Relaxed structures: P63mc BeO(10-10) on Fm-3m PbSe(100)

5 cells of BeO(10-10) on 3 of PbSe(100), with [0001] along [011]; the film is strained by −0.5% and −3.0% in the plane and +0.9% along its normal. The learned potential PET-MAD placed the film on the substrate, for up to three pairs of terminations. DFT then relaxed up to 6 Å on each side of the interface, with the rest of the substrate held and the rest of the film rigid, and the same atoms of each slab alone.

The strained slab of P63mc BeO(10-10) alone (70 Be and 70 O atoms), relaxed in r2SCAN+rVV10:
140
Lattice="4.3452 0 0 0 13.0356 0 0 0 28" pbc="T T F"
O 0.245 0.813 6.572
O 0.245 3.42 6.572
O 0.245 6.027 6.571
O 0.245 8.634 6.572
O 0.245 11.241 6.572
Be 1.715 0.813 6.807
Be 1.715 3.42 6.807
Be 1.716 6.027 6.807
Be 1.716 8.634 6.807
Be 1.715 11.241 6.807
Be 4.042 2.116 7.236
Be 4.042 4.723 7.236
Be 4.042 7.33 7.236
Be 4.042 9.938 7.236
Be 4.042 12.545 7.236
O 2.397 2.116 7.324
O 2.397 4.723 7.324
O 2.398 7.331 7.324
O 2.397 9.938 7.324
O 2.397 12.545 7.324
O 0.23 2.116 8.9
Be 1.85 2.116 8.944
O 0.23 4.723 8.9
Be 1.85 4.724 8.944
O 0.23 7.33 8.9
Be 1.85 7.331 8.944
O 0.23 9.938 8.9
Be 1.85 9.937 8.944
O 0.23 12.544 8.9
Be 1.85 12.545 8.944
O 2.401 0.813 9.703
Be 4.048 0.812 9.68
O 2.401 3.42 9.703
Be 4.048 3.419 9.68
O 2.401 6.027 9.703
Be 4.048 6.026 9.68
O 2.401 8.634 9.703
Be 4.048 8.634 9.68
O 2.401 11.241 9.703
Be 4.048 11.241 9.68
O 0.227 0.811 11.243
O 0.227 3.418 11.243
O 0.227 6.025 11.243
O 0.227 8.632 11.243
O 0.227 11.239 11.243
Be 1.863 0.814 11.256
Be 1.863 3.421 11.256
Be 1.863 6.028 11.256
Be 1.863 8.635 11.256
Be 1.863 11.242 11.256
Be 4.036 2.117 12.043
Be 4.036 4.724 12.043
Be 4.036 7.331 12.043
Be 4.036 9.938 12.043
Be 4.036 12.545 12.043
O 2.4 2.115 12.056
O 2.4 4.723 12.056
O 2.4 7.33 12.056
O 2.4 9.937 12.056
O 2.4 12.544 12.056
O 0.227 2.115 13.593
Be 1.863 2.117 13.606
O 0.227 4.722 13.593
Be 1.863 4.724 13.606
O 0.227 7.329 13.593
Be 1.863 7.332 13.606
O 0.227 9.936 13.593
Be 1.863 9.939 13.606
O 0.227 12.543 13.593
Be 1.863 12.546 13.606
O 2.4 0.812 14.406
Be 4.036 0.813 14.393
O 2.4 3.419 14.406
Be 4.036 3.42 14.393
O 2.4 6.026 14.406
Be 4.036 6.027 14.393
O 2.4 8.633 14.406
Be 4.036 8.634 14.393
O 2.4 11.24 14.406
Be 4.036 11.242 14.393
O 0.227 0.811 15.943
O 0.227 3.418 15.943
O 0.227 6.025 15.943
O 0.227 8.632 15.943
O 0.227 11.239 15.943
Be 1.863 0.814 15.955
Be 1.863 3.421 15.955
Be 1.863 6.028 15.955
Be 1.863 8.635 15.955
Be 1.863 11.242 15.955
Be 4.036 2.117 16.742
Be 4.036 4.724 16.742
Be 4.036 7.331 16.742
Be 4.036 9.938 16.742
Be 4.036 12.545 16.742
O 2.4 2.115 16.756
O 2.4 4.723 16.756
O 2.4 7.33 16.756
O 2.4 9.937 16.756
O 2.4 12.544 16.756
O 0.231 2.117 18.29
Be 1.873 2.116 18.313
O 0.231 4.724 18.29
Be 1.873 4.723 18.313
O 0.231 7.331 18.29
Be 1.873 7.33 18.313
O 0.231 9.938 18.29
Be 1.873 9.937 18.313
O 0.231 12.545 18.29
Be 1.873 12.544 18.313
Be 4.021 0.813 19.043
Be 4.021 3.42 19.043
Be 4.021 6.027 19.043
Be 4.021 8.635 19.043
Be 4.021 11.242 19.043
O 2.404 0.812 19.093
O 2.404 3.419 19.093
O 2.404 6.026 19.093
O 2.404 8.633 19.093
O 2.404 11.241 19.093
O 0.232 0.812 20.659
Be 1.873 0.812 20.746
O 0.232 3.42 20.659
Be 1.873 3.419 20.746
O 0.232 6.027 20.659
Be 1.873 6.026 20.746
O 0.232 8.634 20.659
Be 1.873 8.633 20.746
O 0.232 11.241 20.659
Be 1.873 11.241 20.746
Be 3.891 2.116 21.171
Be 3.891 4.723 21.171
Be 3.891 7.331 21.171
Be 3.891 9.938 21.171
Be 3.891 12.545 21.171
O 2.419 2.115 21.42
O 2.419 4.723 21.42
O 2.419 7.33 21.42
O 2.419 9.937 21.42
O 2.419 12.544 21.42
